Relaxed point defects in Sr12GeAs3N4 (Pm)

Each is one defect in a periodic cell, named by the atoms that it adds and removes. Nearby atoms may have rearranged, and its site needn't be the most stable one. Unless it was free, the lattice is the bulk crystal's, which may come from another functional.

One N vacancy (As9Ge3N11Sr36, net moment 0.5 μB), relaxed in r2SCAN:
59
Lattice="7.2471 0 -7.1816 0 -10.2144 0 -14.468 -20.4288 -7.1551" pbc="T T T"
Sr -7.532 -27.753 -12.71
Sr -7.581 -23.247 -12.561
Sr -3.723 -23.288 -12.062
Sr -3.868 -17.516 -12.136
Sr -9.111 -20.389 -11.152
Sr -1.834 -20.397 -11.14
As -5.723 -25.477 -10.842
Ge -5.206 -20.476 -10.771
N -9.052 -28.064 -10.672
N -9.041 -23.006 -10.672
N -1.804 -17.842 -10.682
N -1.814 -12.813 -10.652
Sr -8.94 -25.572 -10.177
Sr -1.596 -15.336 -10.155
Sr -6.889 -22.633 -9.153
Sr -6.915 -18.274 -9.201
Sr 0.322 -18.233 -9.181
Sr 0.309 -12.411 -9.171
Sr -10.475 -22.656 -8.763
Sr -3.309 -18.265 -8.605
Sr -10.555 -18.245 -8.635
Sr -3.302 -12.38 -8.571
Sr 3.872 -12.396 -8.633
Sr 3.91 -8.086 -8.622
Sr -5.237 -15.327 -7.63
Sr 2.009 -15.333 -7.597
Sr -12.632 -25.706 -7.455
As -8.828 -20.472 -7.162
As 5.77 -10.28 -7.181
As -1.512 -10.205 -7.179
N -12.67 -28.055 -7.096
N -5.445 -17.844 -7.143
N -5.416 -12.803 -7.117
N 1.825 -12.808 -7.103
N 1.849 -7.636 -7.081
As 5.3 -5.034 -7.08
As -9.415 -25.452 -7.007
As -2.061 -15.333 -7.024
Sr -5.564 -20.423 -6.652
Sr -12.732 -20.239 -6.741
Sr 1.693 -10.218 -6.628
Sr -7.508 -17.497 -5.594
Sr -7.457 -13.102 -5.568
Sr -0.279 -13.109 -5.629
Sr -0.289 -7.337 -5.617
Sr -3.936 -17.555 -5.018
Sr -3.922 -13.105 -5.019
Sr 3.279 -7.315 -4.977
Sr 3.276 -2.885 -5.029
Sr -1.939 -10.211 -4.03
As -5.666 -15.321 -3.558
N -1.801 -12.778 -3.545
Ge -5.208 -10.226 -3.497
N -1.817 -7.655 -3.527
As 1.57 -5.078 -3.458
Ge 2.06 -10.294 -3.394
Sr -1.735 -5.144 -3.095
Sr 0.239 -8.034 -2.058
Sr 0.104 -2.269 -2.115
